Relaxed structures from a DFT study of the reaction Si-Si + H2O → Si-OH + H-Si of one molecule with one Si-Si bond in hydrogenated amorphous silicon carbide (SiC:H) with 42% H (modelled as Si40C44H60)

They can include metastable forms, forms that only their symmetry keeps from distorting, and reference structures, such as a clean host or a free molecule. Many lattices were held, and may come from another functional. Learned potentials proposed many of the starting structures, and made any amorphous part.

A cell of the film with the gas or its products, at a minimum along the reaction's path (44 C, 62 H, 1 O and 40 Si atoms), relaxed in r2SCAN+rVV10:
147
Lattice="10.943 0.0954 0.0464 0.0958 11.2304 -0.11 0.0471 -0.1086 11.5707" pbc="T T T"
H 7.185 7.922 0.04
H 7.897 10.898 0.039
H 3.084 1.084 0.084
C 6.897 6.866 0.141
Si 4.061 4.43 0.249
H 5.609 11.03 0.165
H 10.071 9.721 0.392
C 10.873 10.456 0.522
Si 1.599 9.529 0.64
C 1.395 7.682 0.743
H 2.73 4.071 0.823
Si 3.083 6.912 0.755
H 10.614 5.924 1.001
C 4.503 8.092 1.082
C 6.963 1.817 1.44
C 9.598 5.911 1.411
H 10.665 11.044 1.427
H 5.988 1.311 1.495
H 2.57 2.897 1.586
Si 6.919 3.733 1.612
C 5.342 4.853 1.586
Si 5.836 6.78 1.649
H 0.913 7.39 1.678
H 0.271 2.728 1.776
C 10.124 2.95 1.764
H 3.018 5.972 1.91
H 9.453 6.879 1.89
H 2.885 11.176 1.891
O 2.34 2.035 1.981
C 2.521 10.168 2.123
H 7.518 1.411 2.3
H 9.687 2.075 2.263
H 4.837 4.559 2.515
Si 3.894 9.007 2.576
Si 9.556 4.508 2.653
H 10.181 8.547 2.666
H 2.411 2.132 2.943
H 7.685 7.668 2.938
H 1.848 10.276 2.984
C 7.784 4.257 3.233
H 4.658 1.128 3.345
C 6.732 7.232 3.29
H 3.236 7.862 3.311
C 10.422 8.228 3.684
H 9.376 0.201 3.78
H 10.493 4.792 3.781
H 10.223 7.161 3.793
H 0.562 8.273 3.771
C 5.02 9.709 3.844
H 7.812 3.356 3.874
H 4.644 5.609 3.915
H 0.201 10.908 3.929
H 2.095 1.344 4.173
H 5.344 2.785 4.232
H 7.547 0.451 4.339
Si 7.037 5.678 4.28
Si 5.119 0.245 4.441
C 10.152 11.053 4.442
Si 6.241 8.544 4.605
C 5.212 5.397 4.831
Si 9.637 9.336 4.945
H 2.663 3.691 5.002
C 6.81 0.65 5.125
H 9.267 5.824 5.154
H 2.499 9.055 5.216
H 2.934 6.678 5.31
H 6.888 1.71 5.372
Si 4.998 3.649 5.379
C 7.807 9.164 5.438
Si 3.906 9.523 5.388
Si 2.526 1.402 5.588
H 9.856 2.324 5.568
C 8.314 5.98 5.681
H 1.006 5.787 5.752
C 3.865 0.148 5.86
C 3.158 3.197 5.869
Si 10.175 0.946 6.034
H 0.307 4.195 6.023
Si 4.245 6.507 6.003
H 1.336 10.864 6.089
C 5.036 8.181 6.151
Si 7.44 10.775 6.449
C 1.057 0.685 6.503
C 0.836 5.02 6.517
Si 8.443 7.749 6.56
H 0.135 8.044 6.648
C 10.136 8.692 6.649
C 6.281 3.686 6.746
Si 7.956 4.578 6.979
H 6.51 2.679 7.105
Si 2.442 4.362 7.236
H 0.168 5.43 7.282
C 8.967 0.312 7.396
H 10.023 3.119 7.38
Si 4.551 0.416 7.543
H 5.327 1.649 7.456
C 3.841 5.593 7.593
C 6.013 10.42 7.752
H 1.406 7.14 7.905
Si 5.771 8.525 7.87
C 9.111 3.317 7.953
H 2.817 9.466 7.979
Si 9.948 10.011 8.035
Si 5.151 4.332 8.113
C 7.496 7.789 8.188
Si 1.384 0.668 8.323
Si 7.756 5.99 8.736
Si 8.689 1.642 8.805
H 0.551 1.781 8.815
H 9.484 3.931 8.78
C 3.241 0.887 8.867
C 1.712 7.342 8.936
C 2.17 3.723 8.993
C 0.528 10.442 8.974
Si 3.442 6.617 9.134
Si 1.897 9.184 9.149
H 1.237 3.202 9.181
Si 3.749 2.732 9.265
C 6.298 4.961 9.425
C 4.88 7.819 9.402
Si 8.221 9.177 9.353
Si 6.576 10.925 9.446
H 2.135 4.625 9.613
H 0.986 6.852 9.59
C 7.041 1.51 9.729
H 10.037 5.372 9.671
C 9.225 6.064 9.902
H 9.645 7.074 9.887
Si 6.548 3.302 10.336
Si 5.613 6.362 10.415
Si 3.48 0.061 10.566
C 9.534 1.43 10.568
Si 10.945 0.248 10.743
H 8.673 8.675 10.673
C 2.746 9.629 10.714
C 5.302 10.582 10.756
C 4.768 2.913 10.864
H 10.651 3.931 10.943
C 3.823 5.866 10.855
Si 4.492 8.902 10.927
H 1.217 0.983 10.95
Si 7.869 1.011 11.398
H 4.743 2.039 11.52
Si 9.649 3.014 11.548
Si 8.446 5.659 11.543
H 0.803 7.231 11.496
C 7.924 3.871 11.563

A cell of the film with the gas or its products, at a minimum along the reaction's path (44 C, 62 H, 1 O and 40 Si atoms), relaxed in r2SCAN+rVV10:
147
Lattice="10.943 0.0954 0.0464 0.0958 11.2304 -0.11 0.0471 -0.1086 11.5707" pbc="T T T"
Si 9.593 3.092 0.028
C 7.879 3.965 0.035
Si 8.403 5.759 0.014
H 7.186 7.912 0.035
H 0.791 7.234 0.059
H 7.851 10.887 0.139
C 6.905 6.862 0.191
H 3.132 0.917 0.309
H 5.582 10.961 0.267
H 10.02 9.472 0.434
Si 4.076 4.374 0.478
C 10.77 10.255 0.58
Si 1.55 9.432 0.735
Si 3.112 6.865 0.879
C 1.41 7.59 0.886
H 10.632 5.886 0.961
C 4.515 8.077 1.178
H 2.983 3.925 1.364
C 9.637 5.918 1.415
C 6.991 1.834 1.549
H 10.509 10.817 1.489
H 6.012 1.338 1.63
H 0.38 2.871 1.725
Si 6.98 3.754 1.694
C 5.446 4.888 1.69
Si 5.888 6.801 1.727
C 10.224 3 1.792
H 0.928 7.285 1.816
H 9.541 6.908 1.86
H 2.782 11.167 1.985
H 3.099 5.966 2.063
C 2.455 10.143 2.204
H 9.886 2.103 2.329
H 7.561 1.432 2.401
H 4.957 4.594 2.625
Si 9.633 4.553 2.689
H 10.127 8.606 2.723
Si 3.881 9.02 2.652
H 7.717 7.767 3.003
H 1.799 10.204 3.081
C 7.877 4.296 3.294
C 6.783 7.295 3.358
H 3.228 7.885 3.4
H 4.601 1.196 3.503
C 10.365 8.27 3.737
H 10.587 4.863 3.792
H 10.132 7.21 3.835
H 0.51 8.277 3.818
H 9.37 0.25 3.878
C 4.991 9.753 3.923
H 7.917 3.411 3.955
H 4.729 5.678 3.96
H 0.196 10.954 4.029
H 2.095 1.36 4.182
H 5.523 2.874 4.193
Si 7.117 5.729 4.331
H 7.511 0.473 4.446
C 10.145 11.096 4.539
Si 5.085 0.281 4.566
Si 6.237 8.595 4.677
H 2.818 3.663 4.86
C 5.291 5.453 4.876
Si 9.617 9.376 5.022
C 6.781 0.675 5.237
H 9.343 5.887 5.234
H 2.996 6.693 5.321
H 2.483 9.069 5.306
Si 5.103 3.682 5.353
H 6.872 1.733 5.487
H 1.075 5.781 5.544
C 7.792 9.203 5.526
Si 3.886 9.553 5.481
Si 2.522 1.435 5.609
H 9.787 2.354 5.671
C 8.377 6.009 5.746
C 3.265 3.215 5.775
H 0.41 4.198 5.938
C 3.832 0.167 5.992
Si 4.295 6.554 6.033
Si 10.15 0.986 6.136
C 5.039 8.229 6.219
H 1.319 10.954 6.186
C 0.949 5.06 6.357
C 1.045 0.775 6.614
Si 8.438 7.771 6.627
Si 7.404 10.795 6.556
C 6.358 3.725 6.749
H 0.123 8.057 6.711
C 10.123 8.704 6.711
Si 8.031 4.593 7.034
Si 2.552 4.4 7.085
H 0.297 5.501 7.121
H 6.521 2.73 7.178
C 8.95 0.316 7.491
H 10.08 3.125 7.54
H 5.257 1.7 7.615
C 3.894 5.633 7.611
Si 4.482 0.466 7.701
C 5.959 10.44 7.861
H 1.36 7.051 8.009
Si 5.742 8.529 7.959
C 9.137 3.315 8.068
Si 5.262 4.468 8.072
H 2.809 9.414 8.072
Si 9.921 9.995 8.104
C 7.473 7.793 8.249
Si 1.334 0.628 8.45
H 4.537 3.236 8.474
H 1.148 3.217 8.681
C 2.106 3.744 8.739
Si 7.769 6.001 8.794
Si 8.68 1.623 8.908
H 9.46 3.931 8.914
C 1.692 7.273 9.027
C 0.498 10.371 9.046
C 3.141 0.847 9.068
H 0.517 1.706 9.05
Si 3.427 6.557 9.226
Si 1.879 9.12 9.23
H 1.855 4.635 9.336
Si 8.195 9.174 9.419
C 6.318 4.96 9.476
C 4.858 7.767 9.492
Si 6.548 10.911 9.547
H 10.056 5.407 9.705
H 0.977 6.811 9.711
C 7.027 1.494 9.831
Si 3.155 2.629 9.837
C 9.235 6.081 9.954
H 9.64 7.097 9.965
Si 6.495 3.279 10.385
Si 5.593 6.313 10.505
Si 3.442 -0.05 10.715
C 9.529 1.37 10.674
H 8.647 8.662 10.731
Si 10.884 0.103 10.847
C 2.712 9.526 10.818
C 4.719 2.929 10.939
H 1.201 3.036 10.892
H 10.616 3.892 10.916
C 5.285 10.52 10.851
C 3.805 5.787 10.974
Si 4.48 8.838 11.02
O 2.072 2.678 11.118
H 1.185 0.709 11.172
Si 7.849 0.999 11.499
H 4.756 2.015 11.551

A cell of the film after the reaction (44 C, 62 H, 1 O and 40 Si atoms), relaxed in r2SCAN+rVV10:
147
Lattice="10.943 0.0954 0.0464 0.0958 11.2304 -0.11 0.0471 -0.1086 11.5707" pbc="T T T"
C 7.884 3.962 0.03
Si 8.405 5.756 0.006
H 7.189 7.91 0.034
H 0.794 7.225 0.052
H 7.857 10.896 0.124
C 6.906 6.86 0.187
H 3.159 0.893 0.314
H 2.122 2.401 0.303
H 5.585 10.961 0.261
H 10.019 9.46 0.423
Si 4.096 4.381 0.461
C 10.766 10.246 0.57
Si 1.547 9.427 0.727
Si 3.112 6.859 0.872
C 1.412 7.585 0.878
H 10.629 5.886 0.954
C 4.514 8.071 1.175
H 2.996 3.903 1.34
C 9.635 5.924 1.409
C 7.002 1.831 1.544
H 10.501 10.807 1.478
H 6.027 1.328 1.629
H 0.387 2.91 1.737
Si 6.987 3.75 1.685
C 5.447 4.883 1.686
Si 5.89 6.798 1.722
C 10.232 3.013 1.778
H 9.537 6.916 1.849
H 0.929 7.281 1.808
H 3.095 5.95 2.049
H 2.785 11.158 1.99
C 2.451 10.135 2.2
H 9.902 2.11 2.308
H 7.578 1.434 2.396
H 4.957 4.588 2.62
Si 3.879 9.013 2.649
Si 9.63 4.559 2.68
H 10.132 8.604 2.718
H 7.717 7.763 2.999
H 1.795 10.195 3.076
C 7.876 4.295 3.287
C 6.782 7.292 3.353
H 3.226 7.877 3.397
H 4.602 1.191 3.497
C 10.367 8.267 3.732
H 10.583 4.867 3.785
H 10.135 7.207 3.828
H 0.512 8.275 3.816
H 9.372 0.248 3.871
H 7.919 3.41 3.948
C 4.988 9.749 3.919
H 4.726 5.675 3.956
H 0.196 10.949 4.022
H 2.101 1.36 4.176
H 5.517 2.87 4.19
Si 7.116 5.726 4.326
H 7.512 0.471 4.439
C 10.146 11.092 4.532
Si 5.086 0.277 4.561
Si 6.237 8.591 4.672
H 2.813 3.665 4.867
C 5.289 5.45 4.871
Si 9.617 9.373 5.015
C 6.782 0.673 5.231
H 9.341 5.886 5.226
H 2.994 6.691 5.319
H 2.483 9.068 5.303
Si 5.101 3.68 5.351
H 6.871 1.731 5.48
C 7.792 9.201 5.52
Si 3.886 9.551 5.478
Si 2.524 1.433 5.607
H 1.075 5.781 5.555
H 9.791 2.35 5.663
C 8.377 6.008 5.739
C 3.263 3.213 5.778
H 0.411 4.196 5.936
C 3.834 0.165 5.988
Si 4.294 6.55 6.029
Si 10.152 0.982 6.129
C 5.038 8.227 6.215
H 1.321 10.948 6.177
C 0.947 5.055 6.363
C 1.047 0.769 6.606
Si 8.438 7.769 6.621
Si 7.406 10.793 6.55
C 6.36 3.724 6.743
H 0.122 8.052 6.705
C 10.123 8.701 6.705
Si 8.033 4.591 7.028
Si 2.549 4.393 7.094
H 0.293 5.488 7.128
H 6.524 2.729 7.173
C 8.953 0.314 7.484
H 10.084 3.124 7.528
H 5.257 1.701 7.612
C 3.894 5.63 7.607
Si 4.487 0.466 7.697
C 5.962 10.44 7.857
H 1.366 7.049 8.003
Si 5.743 8.529 7.954
C 9.142 3.315 8.059
Si 5.264 4.465 8.067
H 2.812 9.41 8.068
Si 9.923 9.992 8.097
C 7.473 7.793 8.242
Si 1.331 0.629 8.443
H 4.541 3.235 8.469
H 1.143 3.228 8.729
C 2.106 3.744 8.75
Si 7.772 6.001 8.787
Si 8.689 1.625 8.902
H 9.472 3.93 8.903
H 0.52 1.707 9.044
C 1.695 7.27 9.023
C 0.501 10.367 9.038
C 3.142 0.844 9.065
Si 3.43 6.553 9.219
Si 1.88 9.116 9.223
H 1.871 4.627 9.365
Si 8.197 9.172 9.413
C 6.321 4.96 9.469
C 4.859 7.766 9.487
Si 6.557 10.912 9.543
H 10.058 5.414 9.701
H 0.98 6.803 9.704
C 7.035 1.495 9.826
Si 3.147 2.627 9.835
C 9.234 6.086 9.946
H 9.635 7.103 9.96
Si 6.506 3.281 10.379
Si 5.6 6.314 10.497
Si 3.45 -0.062 10.695
C 9.541 1.375 10.666
H 8.644 8.662 10.727
Si 10.878 0.096 10.837
C 2.714 9.525 10.814
C 5.29 10.517 10.846
C 4.724 2.926 10.928
H 10.607 3.934 10.887
O 1.973 2.723 11.033
C 3.81 5.786 10.968
Si 4.483 8.833 11.017
H 1.191 0.672 11.169
Si 7.866 1.012 11.493
H 4.776 2.013 11.541
Si 9.681 3.007 11.568
